Relaxed crystal structures

ThI2Br2 (C2/m), relaxed in r2SCAN+D4:
{"group": "C2/m", "cell": {"a": 11.649, "b": 9.729, "c": 7.286, "beta": 99.66}, "sites": [["Th", "4i", 0.1918, 0, 0.4399], ["I", "8j", 0.1273, 0.3068, 0.3042], ["Br", "4i", 0.0595, 0, 0.7513], ["Br", "4i", 0.3214, 0, 0.1643]]}

La2CBr2 (P-3m1), relaxed in r2SCAN+D4:
{"group": "P-3m1", "cell": {"a": 4.041, "c": 10.125}, "sites": [["C", "1a", 0, 0, 0], ["La", "2d", "1/3", "2/3", 0.1439], ["Br", "2d", "2/3", "1/3", 0.3402]]}

Y2CBr2 (P-3m1), relaxed in r2SCAN+D4:
{"group": "P-3m1", "cell": {"a": 3.754, "c": 9.826}, "sites": [["C", "1a", 0, 0, 0], ["Y", "2d", "1/3", "2/3", 0.1355], ["Br", "2d", "2/3", "1/3", 0.3309]]}

Y2CF2 (P-3m1), relaxed in r2SCAN+D4:
{"group": "P-3m1", "cell": {"a": 3.658, "c": 6.305}, "sites": [["C", "1a", 0, 0, 0], ["Y", "2d", "1/3", "2/3", 0.2144], ["F", "2d", "2/3", "1/3", 0.3877]]}

NbTe2Br2 (C2/m), relaxed in r2SCAN+D4:
{"group": "C2/m", "cell": {"a": 6.853, "b": 12.272, "c": 7.77, "beta": 113.78}, "sites": [["Nb", "4g", 0, 0.1271, 0], ["Te", "4i", 0.136, 0, 0.3344], ["Te", "4i", 0.3752, 0, 0.1388], ["Br", "8j", 0.2856, 0.2866, 0.2141]]}

NbSe2Br2 (C2/m), relaxed in r2SCAN+D4:
{"group": "C2/m", "cell": {"a": 6.691, "b": 11.712, "c": 7.206, "beta": 111.76}, "sites": [["Nb", "4g", 0, 0.1256, 0], ["Se", "4i", 0.1439, 0, 0.3263], ["Se", "4i", 0.3473, 0, 0.1328], ["Br", "8j", 0.2789, 0.2918, 0.2289]]}

Y2SiBr2 (P-3m1), relaxed in r2SCAN+D4:
{"group": "P-3m1", "cell": {"a": 4.11, "c": 9.927}, "sites": [["Si", "1a", 0, 0, 0], ["Y", "2d", "1/3", "2/3", 0.1601], ["Br", "2d", "2/3", "1/3", 0.337]]}

TaSe2Br2 (C2/m), relaxed in r2SCAN+D4:
{"group": "C2/m", "cell": {"a": 6.657, "b": 11.675, "c": 7.212, "beta": 111.53}, "sites": [["Ta", "4g", 0, 0.1246, 0], ["Se", "4i", 0.1433, 0, 0.3266], ["Se", "4i", 0.3495, 0, 0.1322], ["Br", "8j", 0.2797, 0.2902, 0.2274]]}

Cd2SbBr2 (P21/c), relaxed in r2SCAN+D4:
{"group": "P2_1/c", "cell": {"a": 8.338, "b": 10.008, "c": 8.634, "beta": 117.89}, "sites": [["Sb", "4e", 0.0764, 0.1232, 0.072], ["Cd", "4e", -0.0519, 0.1864, 0.3071], ["Cd", "4e", 0.4278, 1.0585, 0.1693], ["Br", "4e", 0.2391, 1.0003, 0.5915], ["Br", "4e", 0.577, 0.196, -0.0053]]}

BiCd2Br2 (P21/c), relaxed in r2SCAN+D4:
{"group": "P2_1/c", "cell": {"a": 8.496, "b": 10.161, "c": 8.851, "beta": 118.99}, "sites": [["Bi", "4e", 0.0788, 0.1283, 0.0811], ["Cd", "4e", 0.9368, 0.1826, 0.3097], ["Cd", "4e", 0.4289, 0.056, 0.1656], ["Br", "4e", 0.2417, -0.0016, 0.5865], ["Br", "4e", 0.5781, 0.191, 0.9971]]}

Cd2SbBr2 (P21/c), relaxed in r2SCAN:
{"group": "P2_1/c", "cell": {"a": 8.369, "b": 10.076, "c": 8.715, "beta": 117.87}, "sites": [["Sb", "4e", 0.0768, 0.1228, 0.0715], ["Cd", "4e", 0.9526, 0.1857, 0.3092], ["Cd", "4e", 0.428, 0.0585, 0.1666], ["Br", "4e", 0.2391, -0.001, 0.5942], ["Br", "4e", 0.5784, 0.1944, 0.9949]]}

Cd2SbBr2 (P21), relaxed in r2SCAN:
{"group": "P2_1", "cell": {"a": 8.323, "b": 10.039, "c": 8.926, "beta": 120.33}, "sites": [["Sb", "2a", 0.0753, 0.123, 0.8228], ["Sb", "2a", 0.9241, 0.8709, 0.6905], ["Cd", "2a", 0.4358, 0.0496, 1.0408], ["Cd", "2a", 0.5459, 0.8885, 0.5375], ["Cd", "2a", 0.928, 0.199, 0.0271], ["Cd", "2a", 0.0201, 0.8024, 0.4461], ["Br", "2a", 0.5682, 0.3054, 0.8055], ["Br", "2a", 0.3967, 0.6811, 0.6471], ["Br", "2a", 0.2361, 0.0173, 0.4483], ["Br", "2a", 0.7397, 0.9751, 0.0412]]}

Zn2SbBr2 (P21), relaxed in r2SCAN:
{"group": "P2_1", "cell": {"a": 7.75, "b": 9.747, "c": 8.437, "beta": 120.27}, "sites": [["Sb", "2a", 0.0766, 0.129, 0.8228], ["Sb", "2a", 0.9222, 0.8637, 0.692], ["Zn", "2a", 0.4341, 0.0502, 0.0484], ["Zn", "2a", 0.5406, 0.8752, 0.5374], ["Zn", "2a", 0.9172, 0.2043, 0.0175], ["Zn", "2a", 0.0331, 0.7963, 0.4577], ["Br", "2a", 0.5726, 0.3177, 0.8055], ["Br", "2a", 0.4014, 0.6793, 0.6511], ["Br", "2a", 0.2436, 0.0061, 0.4627], ["Br", "2a", 0.7303, 0.9912, 0.033]]}

TaS2Br2 (C2/m), relaxed in r2SCAN+rVV10:
{"group": "C2/m", "cell": {"a": 6.564, "b": 11.328, "c": 6.913, "beta": 109.96}, "sites": [["Ta", "4g", 0, 0.125, 0], ["S", "4i", 0.1412, 0, 0.3137], ["S", "4i", 0.3278, 0, 0.133], ["Br", "8j", 0.2708, 0.2948, 0.2356]]}

Cd2SbBr2 (P21), relaxed in r2SCAN+D4:
{"group": "P2_1", "cell": {"a": 8.291, "b": 9.982, "c": 8.836, "beta": 120.32}, "sites": [["Sb", "2a", 0.0765, 0.1235, 0.8257], ["Sb", "2a", 0.9224, 0.8726, 0.6882], ["Cd", "2a", 0.4365, 0.0476, 0.0416], ["Cd", "2a", 0.5446, 0.8885, 0.5414], ["Cd", "2a", 0.9275, 0.1981, 0.0304], ["Cd", "2a", 0.0141, 0.8071, 0.439], ["Br", "2a", 0.5666, 0.3026, 0.8041], ["Br", "2a", 0.3918, 0.6826, 0.647], ["Br", "2a", 0.2349, 0.0211, 0.4458], ["Br", "2a", 0.7385, 0.9712, 0.038]]}
